Relaxed structures: Fe(110) on BaO-ended BaZrO3(001) (cubic perovskite structure)

The metal film is strained to fit the substrate, and the learned potential PET-MAD placed it. DFT then relaxed the substrate's upper half and the film's two nearest planes, with the rest of the film rigid.

The interface (12 Ba, 72 Fe, 36 O and 12 Zr atoms), relaxed in r2SCAN+rVV10:
132
Lattice="4.1933 8.3866 0 -8.3866 8.3866 0 0 0 25.3397" pbc="T T F"
Zr -2.096 2.097 5.516
O 0 2.097 5.503
O -2.097 4.193 5.5
O 2.096 4.193 5.5
Zr -6.29 6.29 5.516
O -4.194 6.29 5.503
Zr -2.096 6.29 5.516
O 0 6.29 5.503
Zr 2.097 6.29 5.516
O -6.29 8.386 5.5
O -2.097 8.386 5.5
O 2.096 8.386 5.5
Zr -6.29 10.483 5.516
O -4.194 10.483 5.503
Zr -2.096 10.483 5.516
O 0 10.483 5.503
O -2.097 12.58 5.5
O -4.194 14.676 5.503
Ba 0 0 7.491
O -2.097 2.097 7.491
Ba -4.193 4.193 7.491
Ba 0 4.193 7.491
O -6.29 6.29 7.491
O -2.097 6.29 7.491
O 2.097 6.29 7.491
Ba -4.193 8.387 7.491
Ba 0 8.387 7.491
O -6.29 10.483 7.491
O -2.097 10.483 7.491
Ba -4.193 12.58 7.491
O 2.095 4.197 9.488
O -2.097 8.387 9.508
O -0.023 2.1 9.628
O -2.098 4.206 9.633
Zr -6.282 6.295 9.627
O -4.182 6.292 9.581
Zr -2.09 6.313 9.604
O 0.02 6.29 9.628
Zr 2.122 6.257 9.636
Zr -6.313 10.524 9.639
O -4.212 10.492 9.626
Zr -2.101 10.463 9.606
O -0.013 10.487 9.58
Zr 2.088 10.484 9.629
O -2.093 12.571 9.641
O -4.169 14.679 9.622
O -6.299 8.406 9.664
O 2.108 8.374 9.667
Ba -4.191 4.197 11.511
Ba -4.22 8.39 11.507
Ba 0.03 8.393 11.514
Ba 0.002 0.003 11.59
Ba -0.08 4.246 11.569
Ba -4.113 12.534 11.573
O 2.204 6.028 11.734
O -6.158 6.281 11.725
O -2.057 6.463 11.7
O -2.143 10.3 11.7
O 1.961 10.507 11.723
O -6.388 10.763 11.737
Fe -1.958 6.722 13.638
Fe -2.255 10.02 13.64
Fe 2.408 5.727 13.664
Fe -5.927 6.344 13.682
Fe 1.74 10.469 13.686
Fe -6.597 11.09 13.674
Fe 2.129 7.999 14.445
Fe -6.335 8.803 14.443
Fe -0.245 1.428 14.537
Fe -1.282 4.135 14.543
Fe -3.687 5.278 14.516
Fe 0.251 6.197 14.533
Fe -3.959 8.005 14.532
Fe -0.246 8.772 14.538
Fe -4.444 10.607 14.537
Fe -0.536 11.47 14.504
Fe -2.866 12.659 14.541
Fe -3.948 15.385 14.541
Fe 0.913 4.591 16.241
Fe -5.12 12.198 16.243
Fe -3.027 3.715 16.348
Fe 2.523 6.472 16.295
Fe -6.053 7.393 16.333
Fe -2.108 8.396 16.25
Fe 1.849 9.397 16.338
Fe -6.722 10.324 16.297
Fe -0.006 0.013 16.44
Fe -0.699 2.801 16.423
Fe -1.447 5.658 16.354
Fe -3.738 6.558 16.445
Fe -2.764 11.132 16.352
Fe -1.176 13.063 16.357
Fe -3.503 13.991 16.413
Fe 0.254 7.497 16.472
Fe -4.464 9.3 16.47
Fe -0.475 10.225 16.451
Fe -0.357 1.405 18.389
Fe 1.274 3.269 18.389
Fe -1.056 4.2 18.389
Fe -3.385 5.132 18.389
Fe -5.715 6.064 18.389
Fe 0.575 6.064 18.389
Fe -1.755 6.996 18.389
Fe -4.084 7.928 18.389
Fe 2.206 7.928 18.389
Fe -6.414 8.86 18.389
Fe -0.124 8.86 18.389
Fe -2.453 9.791 18.389
Fe -4.783 10.723 18.389
Fe 1.507 10.723 18.389
Fe -0.823 11.655 18.389
Fe -3.152 12.587 18.389
Fe -5.482 13.519 18.389
Fe -3.851 15.383 18.389
Fe -0.007 0.007 20.407
Fe -0.706 2.803 20.407
Fe -3.036 3.735 20.407
Fe 0.924 4.666 20.407
Fe -1.405 5.598 20.407
Fe -3.735 6.53 20.407
Fe 2.555 6.53 20.407
Fe -6.064 7.462 20.407
Fe 0.226 7.462 20.407
Fe -2.104 8.394 20.407
Fe -4.434 9.326 20.407
Fe 1.856 9.326 20.407
Fe -6.763 10.257 20.407
Fe -0.473 10.257 20.407
Fe -2.803 11.189 20.407
Fe -5.133 12.121 20.407
Fe -1.172 13.053 20.407
Fe -3.502 13.985 20.407

The substrate's slab alone (12 Ba, 36 O and 12 Zr atoms), relaxed in r2SCAN+rVV10:
60
Lattice="4.1933 8.3866 0 -8.3866 8.3866 0 0 0 25.3397" pbc="T T F"
Zr -2.096 2.097 5.516
O 0 2.097 5.503
O -2.097 4.193 5.5
O 2.096 4.193 5.5
Zr -6.29 6.29 5.516
O -4.194 6.29 5.503
Zr -2.096 6.29 5.516
O 0 6.29 5.503
Zr 2.097 6.29 5.516
O -6.29 8.386 5.5
O -2.097 8.386 5.5
O 2.096 8.386 5.5
Zr -6.29 10.483 5.516
O -4.194 10.483 5.503
Zr -2.096 10.483 5.516
O 0 10.483 5.503
O -2.097 12.58 5.5
O -4.194 14.676 5.503
Ba 0 0 7.491
O -2.097 2.097 7.491
Ba -4.193 4.193 7.491
Ba 0 4.193 7.491
O -6.29 6.29 7.491
O -2.097 6.29 7.491
O 2.097 6.29 7.491
Ba -4.193 8.387 7.491
Ba 0 8.387 7.491
O -6.29 10.483 7.491
O -2.097 10.483 7.491
Ba -4.193 12.58 7.491
O -0.004 2.091 9.63
O 2.094 4.195 9.619
O -4.193 6.287 9.64
O -2.097 8.387 9.638
O 0.001 10.486 9.642
O -4.188 14.681 9.627
O -2.094 4.194 9.658
Zr -6.289 6.293 9.672
Zr -2.094 6.29 9.672
O 0.001 6.295 9.661
Zr 2.1 6.288 9.676
O -6.282 8.389 9.663
O 2.091 8.385 9.658
Zr -6.291 10.486 9.677
O -4.193 10.482 9.658
Zr -2.098 10.484 9.672
Zr 2.097 10.481 9.672
O -2.096 12.579 9.658
Ba -0.003 0.001 11.563
Ba -4.192 4.196 11.557
Ba -0.006 4.173 11.562
Ba -4.186 8.386 11.559
Ba -0.002 8.39 11.558
Ba -4.181 12.6 11.565
O -2.088 2.095 11.701
O -2.114 6.303 11.7
O 2.142 6.273 11.697
O -6.329 10.514 11.697
O -2.083 10.47 11.7
O -2.101 14.672 11.702

The substrate's slab alone (12 Ba, 36 O and 12 Zr atoms), relaxed in r2SCAN+rVV10:
60
Lattice="4.1933 8.3866 0 -8.3866 8.3866 0 0 0 25.3397" pbc="T T F"
Zr -2.096 2.097 5.516
O 0 2.097 5.503
O -2.097 4.193 5.5
O 2.096 4.193 5.5
Zr -6.29 6.29 5.516
O -4.194 6.29 5.503
Zr -2.096 6.29 5.516
O 0 6.29 5.503
Zr 2.097 6.29 5.516
O -6.29 8.386 5.5
O -2.097 8.386 5.5
O 2.096 8.386 5.5
Zr -6.29 10.483 5.516
O -4.194 10.483 5.503
Zr -2.096 10.483 5.516
O 0 10.483 5.503
O -2.097 12.58 5.5
O -4.194 14.676 5.503
Ba 0 0 7.491
O -2.097 2.097 7.491
Ba -4.193 4.193 7.491
Ba 0 4.193 7.491
O -6.29 6.29 7.491
O -2.097 6.29 7.491
O 2.097 6.29 7.491
Ba -4.193 8.387 7.491
Ba 0 8.387 7.491
O -6.29 10.483 7.491
O -2.097 10.483 7.491
Ba -4.193 12.58 7.491
O 0 2.095 9.644
O -2.096 4.193 9.643
O 2.097 4.193 9.643
O -4.193 6.288 9.644
O 0 6.288 9.644
O -6.29 8.386 9.643
O -2.096 8.386 9.643
O 2.097 8.386 9.643
O -4.193 10.482 9.644
O 0 10.482 9.644
O -2.096 12.58 9.643
O -4.193 14.675 9.644
Zr -2.098 2.1 9.671
Zr -6.291 6.294 9.671
Zr -2.098 6.294 9.671
Zr 2.095 6.294 9.671
Zr -6.291 10.487 9.671
Zr -2.098 10.487 9.671
Ba -0.007 0.018 11.556
Ba -4.2 4.211 11.556
Ba -0.007 4.211 11.556
Ba -4.2 8.405 11.556
Ba -0.007 8.405 11.556
Ba -4.2 12.598 11.556
O -2.09 6.274 11.696
O 2.103 6.274 11.696
O -6.284 10.467 11.696
O -2.09 10.467 11.696
O 2.103 10.467 11.696
O -2.09 14.66 11.696

The strained film alone (72 Fe atoms), relaxed in r2SCAN+rVV10:
72
Lattice="4.1933 8.3866 0 -8.3866 8.3866 0 0 0 25.3397" pbc="T T F"
Fe -0.186 1.218 13.943
Fe 1.445 3.081 13.943
Fe -0.885 4.013 13.943
Fe -3.214 4.945 13.943
Fe -5.544 5.877 13.943
Fe 0.746 5.877 13.943
Fe -1.583 6.809 13.943
Fe -3.913 7.741 13.943
Fe 2.377 7.741 13.943
Fe -6.243 8.672 13.943
Fe 0.047 8.672 13.943
Fe -2.282 9.604 13.943
Fe -4.612 10.536 13.943
Fe 1.678 10.536 13.943
Fe -0.652 11.468 13.943
Fe -2.981 12.4 13.943
Fe -5.311 13.332 13.943
Fe -3.68 15.195 13.943
Fe -0.531 2.616 15.916
Fe -2.861 3.548 15.916
Fe 1.099 4.48 15.916
Fe -1.23 5.412 15.916
Fe -3.56 6.344 15.916
Fe 2.73 6.344 15.916
Fe -5.889 7.276 15.916
Fe 0.401 7.276 15.916
Fe -1.929 8.208 15.916
Fe -4.259 9.139 15.916
Fe 2.031 9.139 15.916
Fe -6.588 10.071 15.916
Fe -0.298 10.071 15.916
Fe -2.628 11.003 15.916
Fe -4.957 11.935 15.916
Fe -0.997 12.867 15.916
Fe -3.327 13.799 15.916
Fe -4.026 16.594 15.916
Fe -0.2 1.214 17.924
Fe 1.43 3.077 17.924
Fe -0.899 4.009 17.924
Fe -3.229 4.941 17.924
Fe -5.558 5.873 17.924
Fe 0.731 5.873 17.924
Fe -1.598 6.805 17.924
Fe -3.928 7.736 17.924
Fe 2.362 7.736 17.924
Fe -6.257 8.668 17.924
Fe 0.033 8.668 17.924
Fe -2.297 9.6 17.924
Fe -4.627 10.532 17.924
Fe 1.663 10.532 17.924
Fe -0.666 11.464 17.924
Fe -2.996 12.396 17.924
Fe -5.326 13.328 17.924
Fe -3.695 15.191 17.924
Fe -0.55 2.611 19.942
Fe -2.879 3.543 19.942
Fe 1.081 4.475 19.942
Fe -1.249 5.407 19.942
Fe -3.578 6.339 19.942
Fe 2.712 6.339 19.942
Fe -5.908 7.271 19.942
Fe 0.382 7.271 19.942
Fe -1.948 8.202 19.942
Fe -4.277 9.134 19.942
Fe 2.013 9.134 19.942
Fe -6.607 10.066 19.942
Fe -0.317 10.066 19.942
Fe -2.647 10.998 19.942
Fe -4.976 11.93 19.942
Fe -1.016 12.862 19.942
Fe -3.345 13.793 19.942
Fe -4.044 16.589 19.942
